Relaxed structures: Fm-3m Rh(110) on P31c Si3N4(10-10)

4 cells of Rh(110) on 1 of Si3N4(10-10), with [1-10] along [0001]; the film is strained by +4.6% and +2.0% in the plane and −1.5% along its normal. The learned potential PET-MAD placed the film on the substrate, for up to three pairs of terminations. DFT then relaxed up to 6 Å on each side of the interface, with the rest of the substrate held and the rest of the film rigid, and the same atoms of each slab alone.

The strained slab of Fm-3m Rh(110) alone (Rh36), relaxed in r2SCAN+rVV10:
36
Lattice="5.6136 0 0 0 7.7442 0 0 0 24" pbc="T T F"
Rh 0.699 0.45 6.86
Rh 3.506 0.45 6.86
Rh 0.699 4.322 6.86
Rh 3.506 4.322 6.86
Rh 2.102 2.386 8.027
Rh 4.908 2.386 8.027
Rh 2.102 6.258 8.027
Rh 4.908 6.258 8.027
Rh 0.698 0.451 9.369
Rh 3.505 0.451 9.369
Rh 0.698 4.323 9.369
Rh 3.505 4.323 9.369
Rh 2.102 2.387 10.7
Rh 4.909 2.387 10.7
Rh 2.102 6.259 10.7
Rh 4.909 6.259 10.7
Rh 0.697 0.45 12.009
Rh 3.504 0.45 12.009
Rh 0.697 4.322 12.009
Rh 3.504 4.322 12.009
Rh 2.1 2.385 13.289
Rh 4.907 2.385 13.289
Rh 2.1 6.257 13.289
Rh 4.907 6.257 13.289
Rh 0.702 0.454 14.639
Rh 3.509 0.454 14.639
Rh 0.702 4.326 14.639
Rh 3.509 4.326 14.639
Rh 2.102 2.386 15.989
Rh 4.909 2.386 15.989
Rh 2.102 6.258 15.989
Rh 4.909 6.258 15.989
Rh 0.702 0.447 17.142
Rh 3.509 0.447 17.142
Rh 0.702 4.319 17.142
Rh 3.509 4.319 17.142

The interface (N48Rh36Si36), relaxed in r2SCAN+rVV10:
120
Lattice="5.6136 0 0 0 7.7442 0 0 0 44.8" pbc="T T F"
N 0.843 6.242 6.555
N 1.518 1.291 6.739
N 2.784 3.973 7.136
Si 0.678 0.008 7.246
Si 1.839 5.329 7.438
Si 1.753 2.566 7.748
Si 4.159 3.574 8.405
N 0.137 2.799 8.643
N 5.445 0 8.789
N 3.015 2.407 8.945
N 1.544 5.553 9.112
N 4.273 5.07 9.31
Si 5.596 6.179 9.566
Si 5.58 1.431 9.834
Si 2.796 5.232 10.229
Si 2.785 2.238 10.595
N 1.443 1.181 10.807
N 4.348 1.651 11.095
N 2.494 3.848 11.199
N 0.181 6.541 11.253
N 2.994 6.516 11.348
Si 1.587 7.454 11.71
Si 4.447 6.429 12.295
Si 4.447 1.629 12.838
Si 2.806 4.094 12.867
N 4.337 4.9 13.111
N 1.644 0 13.417
N 4.45 0 13.417
N 0.218 2.452 13.438
N 3.025 2.452 13.396
N 1.53 4.9 13.722
Si 1.64 1.629 13.995
Si 5.612 4.094 13.966
Si 1.64 6.429 14.538
Si 4.447 7.431 15.116
N 0.218 6.5 15.529
N 3.025 6.536 15.55
N 1.53 1.687 15.727
N 5.298 3.872 15.652
N 4.337 1.158 16.033
Si 5.612 2.301 16.303
Si 5.612 5.221 16.687
Si 2.806 1.349 16.853
Si 2.806 6.173 17.237
N 1.53 5.03 17.507
N 4.337 5.559 17.812
N 2.491 0 17.888
N 3.025 2.628 18.01
N 0.218 2.664 17.989
Si 1.64 3.558 18.424
Si 4.447 2.557 19.002
Si 4.447 5.501 19.545
Si 2.806 0.222 19.574
N 4.337 1.028 19.818
N 1.644 3.872 20.123
N 4.45 3.872 20.123
N 0.218 6.324 20.144
N 3.025 6.324 20.102
N 1.53 1.028 20.428
Si 5.612 0.222 20.673
Si 1.64 5.501 20.701
Si 1.647 2.559 21.229
Si 4.461 3.57 21.824
N 0.231 2.632 22.213
N 3.032 2.675 22.237
N 1.524 5.546 22.434
N 5.304 7.742 22.37
N 4.351 5.02 22.774
Si 0.017 6.18 23.05
Si 0.029 1.363 23.371
Si 2.801 5.24 23.563
Si 2.795 2.313 23.905
N 1.541 1.168 24.196
N 4.378 1.812 24.477
N 2.429 3.862 24.599
N 3.051 6.574 24.61
N 0.255 6.54 24.753
Si 1.693 7.477 25.227
Si 4.414 6.472 25.674
Si 4.5 1.681 26.183
Si 2.736 3.937 26.284
N 4.132 5.004 26.552
N 4.354 0.053 26.748
N 3.13 2.403 26.94
Rh 2.349 0.402 27.371
Rh 2.474 5.395 27.946
Rh 0.047 1.198 28.04
Rh 5.434 5.044 28.025
Rh 3.814 3.112 28.994
Rh 1.129 3.172 29.248
Rh 1.049 6.973 29.329
Rh 4.013 7.066 29.284
Rh 2.546 1.236 30.47
Rh 5.346 1.287 30.572
Rh 5.311 5.042 30.562
Rh 2.572 5.13 30.563
Rh 3.924 3.17 31.835
Rh 1.159 3.174 31.861
Rh 1.153 7.047 31.886
Rh 3.967 7.052 31.865
Rh 2.541 1.233 33.187
Rh 5.347 1.233 33.187
Rh 2.541 5.105 33.187
Rh 5.347 5.105 33.187
Rh 1.137 3.169 34.467
Rh 3.944 3.169 34.467
Rh 1.137 7.041 34.467
Rh 3.944 7.041 34.467
Rh 2.545 1.237 35.817
Rh 5.352 1.237 35.817
Rh 2.545 5.109 35.817
Rh 5.352 5.109 35.817
Rh 1.139 3.169 37.167
Rh 3.945 3.169 37.167
Rh 1.139 7.042 37.167
Rh 3.945 7.042 37.167
Rh 2.545 1.23 38.321
Rh 5.352 1.23 38.321
Rh 2.545 5.103 38.321
Rh 5.352 5.103 38.321
